Relaxed structures from a DFT study of Ti substituting for Al at the Σ3 (112)[1-10] symmetric tilt grain boundary in CsCl-type RhAl

They can include metastable forms and reference structures, such as a clean host or a free molecule. Learned potentials proposed many of the starting structures, and made any amorphous part.

A slab (Al95Rh96Ti), relaxed in r2SCAN with the first 24 atoms held:
192
Lattice="8.4246 5.159 0 -8.4246 5.159 0 0 0 41.01" pbc="T T F"
Rh -4.213 4.344 18.525
Rh 0 4.344 18.525
Rh 4.213 4.344 18.525
Rh 0 9.503 18.525
Al 0 1.785 18.557
Al -4.212 6.944 18.557
Al 0 6.944 18.557
Al 4.212 6.944 18.557
Rh -2.107 2.648 19.896
Rh 2.106 2.648 19.896
Al -6.319 5.22 19.896
Al -2.106 5.22 19.896
Al 2.106 5.22 19.896
Al 6.318 5.22 19.896
Rh -2.106 7.807 19.896
Rh 2.106 7.807 19.896
Al 0 1.784 21.236
Al -4.212 6.943 21.236
Al 0 6.943 21.236
Al 4.212 6.943 21.236
Rh -4.213 4.344 21.27
Rh 0 4.344 21.27
Rh 4.213 4.344 21.27
Rh 0 9.503 21.27
Al -4.205 3.447 6.482
Al -0.019 3.416 6.517
Al 4.215 3.415 6.518
Al -0.024 8.607 6.48
Rh -0.007 0.834 6.595
Rh -4.223 5.993 6.594
Rh -0.006 6.023 6.571
Rh 4.2 6.022 6.572
Al -2.099 1.691 7.527
Al 2.097 1.687 7.514
Al -2.13 6.849 7.527
Ti 2.097 6.861 7.465
Rh -6.327 4.242 7.648
Rh 2.099 4.223 7.634
Rh -2.103 4.246 7.657
Rh 6.299 4.246 7.656
Rh -4.192 2.571 8.907
Rh -0.003 2.574 8.921
Rh 4.199 2.573 8.922
Al -4.219 5.156 8.861
Al -0.004 5.156 8.859
Al 4.2 5.156 8.859
Al 8.414 5.157 8.862
Rh -0.037 7.731 8.906
Al 2.098 3.445 10.042
Al -2.101 3.451 10.047
Al -2.128 8.61 10.047
Al 2.098 8.596 10.03
Rh -6.327 6.029 10.096
Rh -2.116 6.03 10.104
Rh 2.098 6.028 10.086
Rh 6.313 6.03 10.104
Al -0.005 1.723 11.299
Rh -4.218 4.301 11.301
Rh -0.003 4.305 11.309
Rh 4.2 4.306 11.309
Al -4.221 6.882 11.299
Al -0.006 6.885 11.291
Al 4.204 6.885 11.291
Rh -0.007 9.46 11.301
Rh -2.112 2.603 12.523
Rh 2.1 2.601 12.524
Al -6.325 5.173 12.498
Al -2.112 5.175 12.502
Al 2.1 5.176 12.506
Al 6.313 5.175 12.502
Rh -2.113 7.762 12.523
Rh 2.1 7.76 12.52
Rh -0.005 0.875 13.721
Al -4.218 3.463 13.721
Al -0.005 3.463 13.723
Al 4.208 3.463 13.723
Rh -4.218 6.034 13.721
Rh -0.005 6.036 13.722
Rh 4.208 6.036 13.722
Al -0.004 8.622 13.721
Al -2.11 1.744 14.949
Al 2.102 1.744 14.949
Rh -6.322 4.33 14.945
Rh -2.11 4.331 14.945
Rh 2.103 4.331 14.946
Rh 6.315 4.331 14.945
Al -2.11 6.903 14.949
Al 2.102 6.904 14.948
Rh -4.215 2.608 16.123
Rh -0.003 2.607 16.123
Rh 4.21 2.607 16.124
Rh -0.003 7.767 16.123
Al -0.002 0.034 16.169
Al -4.215 5.193 16.169
Al -0.003 5.193 16.169
Al 4.21 5.193 16.169
Al -2.107 3.476 17.414
Al 2.105 3.477 17.414
Rh -6.32 6.07 17.387
Rh -2.107 6.069 17.387
Rh 2.105 6.07 17.388
Rh 6.317 6.069 17.387
Al -2.107 8.635 17.414
Al 2.105 8.636 17.414
Al -2.107 3.476 22.377
Al 2.105 3.475 22.377
Rh -6.32 6.069 22.406
Rh -2.107 6.069 22.406
Rh 2.105 6.069 22.407
Rh 6.317 6.069 22.406
Al -2.107 8.634 22.377
Al 2.105 8.634 22.377
Al -0.002 0.033 23.624
Al -4.215 5.192 23.625
Al -0.002 5.192 23.624
Al 4.21 5.192 23.624
Rh -4.214 2.608 23.671
Rh -0.002 2.607 23.671
Rh 4.21 2.607 23.671
Rh -0.002 7.766 23.671
Al -2.109 1.742 24.841
Al 2.103 1.742 24.841
Al -2.109 6.901 24.841
Al 2.103 6.901 24.841
Rh -6.321 4.326 24.851
Rh -2.109 4.326 24.851
Rh 2.103 4.326 24.851
Rh 6.315 4.326 24.851
Rh -0.004 0.879 26.07
Al -4.216 3.463 26.074
Al -0.004 3.463 26.074
Al 4.208 3.463 26.074
Rh -4.216 6.038 26.07
Rh -0.004 6.038 26.07
Rh 4.208 6.038 26.07
Al -0.004 8.622 26.074
Rh -2.111 2.594 27.28
Rh 2.101 2.594 27.28
Al -6.324 5.174 27.281
Al -2.111 5.174 27.281
Al 2.101 5.174 27.281
Al 6.313 5.174 27.281
Rh -2.111 7.753 27.28
Rh 2.101 7.753 27.28
Al -0.006 1.729 28.509
Rh -4.219 4.317 28.489
Rh -0.006 4.317 28.489
Rh 4.206 4.317 28.489
Al -4.218 6.888 28.509
Al -0.006 6.888 28.509
Al 4.206 6.888 28.509
Rh -0.006 9.476 28.489
Al -2.113 3.439 29.713
Al 2.099 3.439 29.713
Rh -6.325 6.018 29.702
Rh -2.113 6.018 29.702
Rh 2.099 6.018 29.702
Rh 6.312 6.018 29.702
Al -2.113 8.598 29.713
Al 2.099 8.598 29.713
Rh -0.007 2.581 30.906
Rh 4.205 2.581 30.906
Rh -0.008 7.74 30.906
Rh 4.205 7.74 30.906
Al -4.22 5.158 30.971
Al -0.007 5.158 30.971
Al 4.205 5.158 30.971
Al 8.417 5.158 30.971
Rh -6.326 4.286 32.092
Rh -2.114 4.286 32.092
Rh 2.098 4.286 32.092
Rh 6.311 4.286 32.092
Al -2.114 1.712 32.15
Al 2.099 1.712 32.15
Al -2.114 6.871 32.15
Al 2.099 6.871 32.15
Rh -0.006 0.79 33.356
Rh -4.218 5.949 33.356
Rh -0.006 5.949 33.356
Rh 4.207 5.949 33.356
Al -4.219 3.393 33.481
Al -0.006 3.393 33.481
Al 4.206 3.393 33.481
Al -0.006 8.552 33.481
Rh -2.112 2.552 34.419
Rh 2.1 2.552 34.419
Rh -2.112 7.711 34.419
Rh 2.1 7.711 34.419
Al -6.324 5.141 34.494
Al -2.112 5.141 34.494
Al 2.101 5.141 34.494
Al 6.313 5.141 34.494

A slab (Al95Rh96Ti), relaxed in r2SCAN with the first 24 atoms held:
192
Lattice="8.4246 5.159 0 -8.4246 5.159 0 0 0 41.01" pbc="T T F"
Rh -4.213 4.344 18.525
Rh 0 4.344 18.525
Rh 4.213 4.344 18.525
Rh 0 9.503 18.525
Al 0 1.785 18.557
Al -4.212 6.944 18.557
Al 0 6.944 18.557
Al 4.212 6.944 18.557
Rh -2.107 2.648 19.896
Rh 2.106 2.648 19.896
Al -6.319 5.22 19.896
Al -2.106 5.22 19.896
Al 2.106 5.22 19.896
Al 6.318 5.22 19.896
Rh -2.106 7.807 19.896
Rh 2.106 7.807 19.896
Al 0 1.784 21.236
Al -4.212 6.943 21.236
Al 0 6.943 21.236
Al 4.212 6.943 21.236
Rh -4.213 4.344 21.27
Rh 0 4.344 21.27
Rh 4.213 4.344 21.27
Rh 0 9.503 21.27
Al -4.218 3.418 6.512
Al -0.006 3.418 6.512
Al 4.207 3.418 6.512
Al -0.006 8.577 6.512
Rh -0.006 0.828 6.587
Rh -4.218 5.987 6.587
Rh -0.006 5.987 6.587
Rh 4.207 5.987 6.587
Al -2.112 1.67 7.526
Al 2.1 1.67 7.526
Al -2.112 6.829 7.526
Al 2.1 6.829 7.526
Rh -6.324 4.226 7.65
Rh -2.112 4.226 7.65
Rh 2.1 4.226 7.65
Rh 6.313 4.226 7.65
Rh -0.007 2.564 8.914
Al -4.219 5.149 8.857
Al -0.007 5.149 8.857
Al 4.205 5.149 8.857
Rh -4.22 7.723 8.914
Rh -0.007 7.723 8.914
Rh 4.205 7.723 8.914
Al -0.007 10.308 8.857
Al -2.113 3.436 10.038
Al 2.099 3.436 10.038
Al -2.113 8.595 10.037
Al 2.099 8.595 10.037
Rh -6.325 6.019 10.1
Rh -2.113 6.019 10.1
Rh 2.099 6.019 10.1
Rh 6.311 6.019 10.1
Al -0.006 1.718 11.294
Rh -4.219 4.297 11.304
Rh -0.007 4.297 11.304
Rh 4.206 4.297 11.304
Al -4.219 6.877 11.294
Al -0.006 6.877 11.294
Al 4.206 6.877 11.294
Rh -0.007 9.456 11.304
Rh -2.112 2.597 12.521
Rh 2.1 2.597 12.521
Al -6.324 5.169 12.501
Al -2.112 5.169 12.501
Al 2.101 5.169 12.501
Al 6.313 5.169 12.501
Rh -2.112 7.756 12.521
Rh 2.1 7.756 12.521
Rh -0.005 0.871 13.721
Al -4.217 3.458 13.72
Al -0.005 3.458 13.72
Al 4.208 3.458 13.72
Rh -4.217 6.03 13.721
Rh -0.005 6.03 13.721
Rh 4.208 6.03 13.721
Al -0.005 8.617 13.72
Al -2.11 1.741 14.947
Al 2.103 1.74 14.947
Rh -6.322 4.327 14.945
Rh -2.11 4.327 14.945
Rh 2.103 4.327 14.945
Rh 6.315 4.327 14.945
Al -2.11 6.9 14.947
Al 2.103 6.899 14.947
Rh -4.215 2.605 16.123
Rh -0.002 2.605 16.123
Rh 4.21 2.605 16.123
Rh -0.002 7.764 16.123
Al -0.003 0.032 16.169
Al -4.215 5.191 16.169
Al -0.002 5.191 16.169
Al 4.21 5.191 16.169
Al -2.107 3.475 17.413
Al 2.105 3.475 17.413
Rh -6.32 6.068 17.387
Rh -2.107 6.068 17.387
Rh 2.105 6.068 17.387
Rh 6.317 6.068 17.387
Al -2.107 8.634 17.413
Al 2.105 8.634 17.413
Al -2.107 3.475 22.377
Al 2.105 3.474 22.377
Rh -6.32 6.068 22.407
Rh -2.107 6.068 22.406
Rh 2.105 6.068 22.407
Rh 6.317 6.068 22.407
Al -2.107 8.634 22.377
Al 2.105 8.633 22.377
Al -0.002 0.032 23.626
Al -4.215 5.191 23.625
Al -0.002 5.191 23.625
Al 4.21 5.191 23.626
Rh -4.214 2.606 23.672
Rh -0.002 2.606 23.672
Rh 4.21 2.606 23.672
Rh -0.002 7.765 23.672
Al -2.109 1.74 24.842
Al 2.103 1.739 24.842
Al -2.109 6.898 24.839
Al 2.103 6.898 24.842
Rh -6.322 4.323 24.853
Rh -2.109 4.323 24.852
Rh 2.103 4.323 24.853
Rh 6.315 4.324 24.851
Rh -0.005 0.876 26.073
Al -4.216 3.46 26.076
Al -0.004 3.46 26.076
Al 4.208 3.461 26.076
Rh -4.217 6.035 26.071
Rh -0.004 6.035 26.071
Rh 4.208 6.035 26.074
Al -0.004 8.62 26.075
Rh -2.111 2.59 27.286
Rh 2.101 2.589 27.285
Al -6.324 5.17 27.283
Al -2.112 5.169 27.278
Al 2.1 5.17 27.284
Al 6.313 5.171 27.283
Rh -2.111 7.75 27.276
Rh 2.101 7.748 27.284
Al -0.006 1.725 28.514
Rh -4.219 4.312 28.492
Rh -0.006 4.312 28.492
Rh 4.206 4.313 28.492
Al -4.22 6.884 28.51
Al -0.005 6.884 28.51
Al 4.206 6.884 28.514
Rh -0.007 9.472 28.491
Al -2.113 3.432 29.718
Al 2.099 3.434 29.716
Rh -6.325 6.012 29.71
Rh -2.113 6.012 29.693
Rh 2.098 6.013 29.71
Rh 6.311 6.008 29.712
Al -2.113 8.59 29.702
Al 2.098 8.593 29.717
Rh -0.005 2.575 30.916
Rh 4.213 2.58 30.908
Rh -0.017 7.74 30.908
Rh 4.201 7.735 30.916
Al -4.221 5.152 30.977
Al -0.007 5.152 30.976
Al 4.205 5.155 30.977
Al 8.415 5.155 30.977
Al 2.105 1.704 32.149
Rh -6.335 4.28 32.102
Rh -2.114 4.28 32.095
Rh 2.105 4.279 32.102
Rh 6.31 4.281 32.127
Al -2.114 6.847 32.128
Al 2.09 6.863 32.148
Al -2.115 1.712 32.163
Rh -0.058 0.764 33.398
Rh -4.22 5.934 33.367
Rh -0.01 5.934 33.367
Rh 4.254 5.922 33.398
Al -4.213 3.388 33.484
Al -0.016 3.389 33.487
Al 4.173 3.359 33.496
Al 0.025 8.518 33.496
Rh 2.065 2.513 34.422
Rh -2.113 7.691 34.403
Rh 2.132 7.671 34.422
Rh -2.116 2.535 34.453
Al -6.335 5.116 34.503
Al -2.114 5.119 34.516
Al 2.105 5.115 34.504
Ti 6.311 5.031 34.554
